Relaxed surfaces of Te3AsIn (R3m)

Miller indices refer to the conventional cell with roughly a = 4.1 Å, c = 29.5 Å. A slab's termination, or an adsorbate's site, needn't be the most stable one. Unless it was free, the lattice is the bulk crystal's, which may come from another functional.

A (0001) slab (2 As, 2 In and 6 Te atoms), relaxed in r2SCAN+rVV10 with the first 4 atoms held:
10
Lattice="4.1676 0 0 -2.0838 3.6093 0 0 0 31.0515" pbc="T T F"
As 0 0 12.499
Te 2.084 1.203 14.001
Te 0 2.406 17.05
In 0 0 18.607
Te 0 0 7.178
In 2.084 1.203 8.703
Te 0 2.406 10.684
Te 2.084 1.203 20.573
As 0 2.406 22.389
Te 0 0 23.891

A (11-20) slab (6 As, 6 In and 18 Te atoms), relaxed in r2SCAN+rVV10 with the first 10 atoms held:
30
Lattice="7.2185 0 0 2.4062 9.88 0 0 0 24.7591" pbc="T T F"
Te 7.219 0.051 11.338
As 4.812 1.892 11.338
Te 2.406 3.395 11.338
Te 7.219 6.443 11.338
In 4.812 8 11.338
Te 3.609 0.051 13.421
As 1.203 1.892 13.421
Te 6.015 3.395 13.421
Te 3.609 6.443 13.421
In 8.422 8 13.421
Te 7.03 6.622 6.522
Te 2.413 3.223 7.221
Te 2.583 9.625 7.189
As 4.603 1.878 7.439
In 4.85 7.972 7.479
In 8.374 7.554 8.84
As 1.144 1.677 9.093
Te 6.127 3.309 9.142
Te 3.823 0.017 9.216
Te 3.664 6.212 9.336
Te 7.273 6.212 15.423
Te 0.213 0.017 15.543
Te 2.518 3.309 15.618
As 4.753 1.677 15.666
In 4.765 7.554 15.919
As 0.994 1.878 17.32
In 8.459 7.972 17.28
Te 6.022 3.223 17.538
Te 6.192 9.625 17.57
Te 3.421 6.622 18.238

A (0 1 -1 11) slab (6 As, 6 In and 18 Te atoms), relaxed in r2SCAN+rVV10 with the first 14 atoms held:
30
Lattice="4.1676 0 0 2.0838 16.5153 0 0 0 27.7312" pbc="T T F"
As 4.168 7.042 11.44
Te 2.084 14.585 11.488
Te 2.084 8.905 11.924
In 4.168 16.481 12.016
Te 4.168 2.085 12.844
As 2.084 4.15 13.599
Te 4.168 11.693 13.648
Te 4.168 6.013 14.084
In 2.084 13.589 14.175
Te 4.168 15.708 15.003
As 4.168 1.258 15.758
Te 2.084 8.801 15.807
Te 2.084 3.121 16.243
In 4.168 10.696 16.334
Te 4.168 4.121 7.062
In 2.084 5.902 8.025
Te 4.168 7.89 8.474
Te 2.084 0.975 9.283
As 2.084 10.046 9.502
In 4.168 2.868 9.664
Te 4.168 11.759 9.855
Te 2.084 4.916 10.758
Te 2.084 12.979 17.28
As 4.168 15.085 18.003
In 2.084 7.611 18.335
Te 4.168 0.426 18.449
Te 4.168 5.916 18.889
Te 4.168 10.101 19.217
As 2.084 12.153 19.787
Te 4.168 14.041 20.495

A (01-18) slab (6 As, 6 In and 18 Te atoms), relaxed in r2SCAN+rVV10 with the first 10 atoms held:
30
Lattice="4.1676 0 0 0 13.7931 0 0 0 28.5865" pbc="T T F"
Te 0 13.371 12.341
In 2.084 1.533 12.565
Te 0 3.756 13.051
As 2.084 5.914 13.474
Te 0 7.83 13.66
Te 2.084 10.853 14.926
In 0 12.807 15.15
Te 2.084 1.237 15.636
As 0 3.395 16.059
Te 2.084 5.311 16.246
Te 0 4.83 6.889
In 2.084 6.709 7.642
Te 0 8.769 7.797
As 2.084 11.079 8.55
Te 0 12.807 8.567
Te 2.084 2.073 9.674
In 0 4.014 9.657
Te 2.084 6.141 10.48
As 0 8.386 10.726
Te 2.084 10.257 11.125
Te 0 8.183 17.373
In 2.084 10.126 17.795
Te 0 12.454 18.273
As 2.084 1.002 18.664
Te 0 2.872 18.903
In 0 7.436 20.083
Te 2.084 9.919 20.71
Te 2.084 5.773 20.794
As 0 12.116 20.887
Te 2.084 0.263 21.288
